Relaxed point defects in YSi (Cmcm)

Each is one defect in a periodic cell, named by the atoms that it adds and removes. Nearby atoms may have rearranged, and its site needn't be the most stable one. Unless it was free, the lattice is the bulk crystal's, which may come from another functional.

Pb in place of one Y atom (PbSi24Y23), relaxed in r2SCAN:
48
Lattice="0 10.5614 0 -6.4297 5.2807 -7.6802 0 -21.1228 15.3604" pbc="T T T"
Pb -6.425 7.009 -6.718
Si -6.425 9.971 -6.718
Y -6.425 3.896 -4.85
Si -4.22 6.021 -4.774
Y -4.298 9.064 -4.837
Si -6.425 11.433 -4.781
Si -6.424 -0.797 -2.925
Y -4.28 1.485 -2.884
Si -4.26 4.468 -2.865
Y -6.424 6.756 -2.905
Y -4.318 -1.503 -0.972
Si -2.199 0.741 -0.983
Si -6.425 0.797 -0.974
Y -6.424 3.782 -0.973
Si -4.286 6.055 -0.962
Y -2.121 3.783 -0.92
Y -6.424 -3.815 0.962
Si -6.424 -0.803 0.962
Si -2.21 -0.83 0.962
Y -4.32 1.474 0.962
Si -4.284 4.465 0.962
Y -2.16 6.785 0.962
Y -2.121 3.783 2.844
Y -6.424 -6.779 2.897
Si -4.286 -4.506 2.886
Y -4.318 -1.503 2.896
Si -2.199 0.74 2.907
Si -6.425 0.797 2.898
Si -6.424 -11.358 4.848
Y -4.28 -9.077 4.808
Si -4.26 -6.094 4.789
Y -6.424 -3.805 4.829
Y -2.139 -3.796 4.796
Si -2.16 -0.813 4.815
Si -2.134 -9.787 6.718
Si -6.425 -9.69 6.705
Y -2.102 -6.784 6.708
Si -4.22 -4.54 6.697
Y -4.298 -12.059 6.76
Y -6.425 -6.666 6.774
Si -2.136 -11.377 8.642
Y -4.259 -9.057 8.642
Si -4.209 -6.11 8.642
Y -2.1 -3.806 8.642
Si -2.134 -9.787 10.567
Y -2.102 -6.784 10.576
Y -2.139 -14.357 12.488
Si -2.16 -11.375 12.469

Pb in place of one Si atom (PbSi23Y24), relaxed in r2SCAN:
48
Lattice="0 10.5614 0 -6.4297 5.2807 -7.6802 0 -21.1228 15.3604" pbc="T T T"
Y -6.424 6.629 -6.718
Pb -6.425 9.613 -6.718
Y -6.425 3.806 -4.797
Si -4.279 6.081 -4.804
Y -4.208 9.067 -4.72
Si -6.425 11.461 -4.696
Si -6.425 -0.771 -2.866
Y -4.271 1.498 -2.857
Si -4.298 4.496 -2.895
Y -6.424 6.778 -2.882
Y -4.281 -1.483 -0.955
Si -2.141 0.8 -0.954
Y -6.424 3.804 -0.958
Y -2.211 3.788 -1.036
Si -4.287 6.084 -0.962
Si -6.424 0.793 -0.943
Y -6.424 -3.793 0.962
Si -6.424 -0.794 0.962
Si -2.151 -0.808 0.962
Y -4.282 1.483 0.962
Si -4.286 4.487 0.962
Y -2.15 6.777 0.962
Y -6.424 -6.758 2.882
Si -4.287 -4.478 2.886
Y -4.281 -1.483 2.879
Si -6.424 0.793 2.866
Si -2.141 0.8 2.877
Y -2.212 3.787 2.96
Si -6.425 -11.334 4.789
Y -4.271 -9.064 4.781
Si -4.298 -6.065 4.819
Y -6.424 -3.783 4.806
Y -2.148 -3.783 4.824
Si -2.121 -0.784 4.787
Y -4.208 -12.055 6.644
Si -6.425 -9.662 6.62
Si -2.133 -9.759 6.719
Y -6.425 -6.756 6.721
Y -2.139 -6.764 6.725
Si -4.279 -4.48 6.727
Si -2.134 -11.355 8.643
Y -4.27 -9.065 8.642
Si -4.269 -6.088 8.642
Y -2.138 -3.798 8.642
Si -2.133 -9.759 10.565
Y -2.139 -6.764 10.559
Y -2.148 -14.345 12.461
Si -2.12 -11.345 12.498

One Si vacancy (Si23Y24), relaxed in r2SCAN:
47
Lattice="0 10.5614 0 -6.4297 5.2807 -7.6802 0 -21.1228 15.3604" pbc="T T T"
Si -4.287 6.07 -4.796
Y -4.328 9.081 -4.766
Y -4.304 1.491 -2.863
Si -4.278 4.481 -2.868
Y -4.282 -1.486 -0.964
Si -2.143 0.789 -0.964
Y -2.102 3.8 -0.995
Si -4.267 6.081 -0.958
Si -2.141 -0.803 0.96
Y 0 1.426 0.96
Y -4.268 1.495 0.96
Si -4.231 4.493 0.96
Y -2.087 6.746 0.96
Si -4.267 -4.48 2.878
Y -4.282 -1.486 2.884
Y 0 -1.498 2.891
Si -2.143 0.789 2.884
Y -2.102 3.8 2.915
Si 0 6.057 2.93
Y -4.304 -9.07 4.783
Si -4.278 -6.08 4.788
Si 0 -6.055 4.836
Y -2.126 -3.789 4.818
Si -2.152 -0.8 4.812
Y 0 1.488 4.799
Y -4.328 -12.042 6.686
Si -2.163 -9.761 6.723
Y -2.147 -6.767 6.716
Si -4.287 -4.491 6.716
Si 0 -4.48 6.762
Y 0 -1.463 6.751
Si -2.199 -11.349 8.64
Y -4.342 -9.096 8.64
Y 0 -9.066 8.64
Si -4.289 -6.084 8.64
Si 0 -6.064 8.64
Y -2.162 -3.786 8.64
Y 0 -12.025 10.529
Si 0 -4.48 10.518
Si -2.163 -9.761 10.558
Y -2.147 -6.767 10.564
Si 0 -16.616 12.445
Y -2.126 -14.351 12.463
Si -2.152 -11.361 12.468
Y 0 -9.073 12.481
Si 0 -15.065 14.351
Y 0 -12.059 14.389
